Relaxed structures: Fm-3m NaI(100) on I-42d CuPN2(101)

2 cells of NaI(100) on 2 of CuPN2(101), with [011] along [010]; the film is strained by −1.4% and −1.8% in the plane and +0.9% along its normal. The learned potential PET-MAD placed the film on the substrate, for up to three pairs of terminations. DFT then relaxed up to 6 Å on each side of the interface, with the rest of the substrate held and the rest of the film rigid, and the same atoms of each slab alone.

The interface (20 Cu, 12 I, 40 N, 12 Na and 20 P atoms), relaxed in r2SCAN+rVV10:
104
Lattice="4.45 0 0 0 8.8651 0 0 0 51.2" pbc="T T F"
Cu 0.013 6.995 6.79
N 1.547 8.017 6.903
Cu 0.218 0.445 7.607
N 1.122 2.101 8.211
P 4.418 3.327 8.214
N 3.306 6.464 8.239
P 2.208 7.699 8.309
N 3.008 0.247 8.848
N 0.755 4.657 8.9
P 2.24 1.656 9.289
P 0.005 6.029 9.314
N 3.362 2.832 9.554
N 1.129 7.242 9.557
Cu 2.23 4.378 10.192
Cu 0.007 8.808 10.245
N 1.469 1.325 10.762
N 3.678 5.767 10.782
Cu 4.431 2.68 11.228
Cu 2.224 7.136 11.242
N 1.111 4.273 12.037
N 3.335 8.707 12.042
P 2.218 1.048 12.181
P 4.445 5.477 12.187
N 2.961 2.434 12.682
N 0.736 6.867 12.682
P 2.225 3.821 13.163
P 0 8.254 13.163
N 1.113 0.587 13.318
N 3.337 5.02 13.318
Cu 0 2.164 14.125
Cu 2.225 6.596 14.125
N 1.489 3.551 14.606
N 3.714 7.983 14.606
Cu 2.225 0.506 15.087
Cu 0 4.938 15.087
N 3.337 2.082 15.894
N 1.113 6.515 15.894
P 2.225 3.28 16.049
P 0 7.713 16.049
N 0.736 0.235 16.53
N 2.961 4.668 16.53
P 0 1.623 17.012
P 2.225 6.055 17.012
N 1.113 2.821 17.167
N 3.337 7.253 17.167
Cu 0 4.397 17.974
Cu 2.225 8.83 17.974
N 3.714 1.352 18.455
N 1.489 5.785 18.455
Cu 2.225 2.74 18.936
Cu 0 7.172 18.936
N 3.337 4.316 19.743
N 1.113 8.749 19.743
P 0 1.082 19.898
P 2.225 5.514 19.898
N 0.736 2.469 20.379
N 2.961 6.902 20.379
P 4.442 3.856 20.881
P 2.219 8.288 20.873
N 3.339 0.626 21.029
N 1.116 5.053 21.026
Cu 2.224 2.209 21.841
Cu 0.009 6.617 21.817
N 3.695 3.588 22.318
N 1.467 8.011 22.289
Cu 4.429 0.562 22.851
Cu 2.21 4.966 22.854
N 1.126 2.098 23.514
N 3.379 6.541 23.486
P 2.241 7.737 23.744
P 4.449 3.278 23.789
N 2.976 0.246 24.198
N 0.77 4.658 24.274
P 4.432 6.088 24.729
P 2.169 1.594 24.806
N 1.132 7.252 24.823
N 3.357 2.785 24.896
Cu 2.398 4.385 25.741
N 3.654 5.864 26.091
Cu 2.209 7.008 26.487
Na 4.238 1.611 27.057
I 1.817 3.635 28.281
Na 4.131 5.854 28.434
I 1.736 8.372 28.495
I 4.085 1.478 31.604
Na 1.86 3.638 31.603
I 4.077 5.902 31.568
Na 1.864 8.162 31.695
Na 4.084 1.474 34.83
I 1.859 3.69 34.83
Na 4.084 5.906 34.83
I 1.859 8.123 34.83
I 4.084 1.474 38.05
Na 1.859 3.69 38.05
I 4.084 5.906 38.05
Na 1.859 8.123 38.05
I 1.862 3.69 41.224
I 1.862 8.123 41.224
Na 4.093 1.476 41.295
Na 4.093 5.909 41.295
Na 1.867 3.691 44.337
Na 1.867 8.123 44.337
I 4.09 1.474 44.528
I 4.09 5.906 44.528

The strained slab of Fm-3m NaI(100) alone (12 I and 12 Na atoms), relaxed in r2SCAN+rVV10:
24
Lattice="4.45 0 0 0 8.8651 0 0 0 30.24" pbc="T T F"
I 1.87 3.693 7.037
I 1.869 8.123 7.038
Na 4.088 1.475 7.219
Na 4.096 5.907 7.223
I 4.093 1.477 10.329
Na 1.868 3.692 10.255
I 4.092 5.91 10.332
Na 1.868 8.125 10.254
Na 4.091 1.478 13.506
I 1.866 3.694 13.506
Na 4.091 5.91 13.506
I 1.866 8.127 13.506
I 4.091 1.478 16.725
Na 1.866 3.694 16.725
I 4.091 5.91 16.725
Na 1.866 8.127 16.725
I 1.869 3.694 19.9
I 1.869 8.127 19.9
Na 4.1 1.48 19.97
Na 4.1 5.913 19.97
Na 1.874 3.695 23.013
Na 1.874 8.127 23.013
I 4.098 1.478 23.203
I 4.098 5.91 23.203
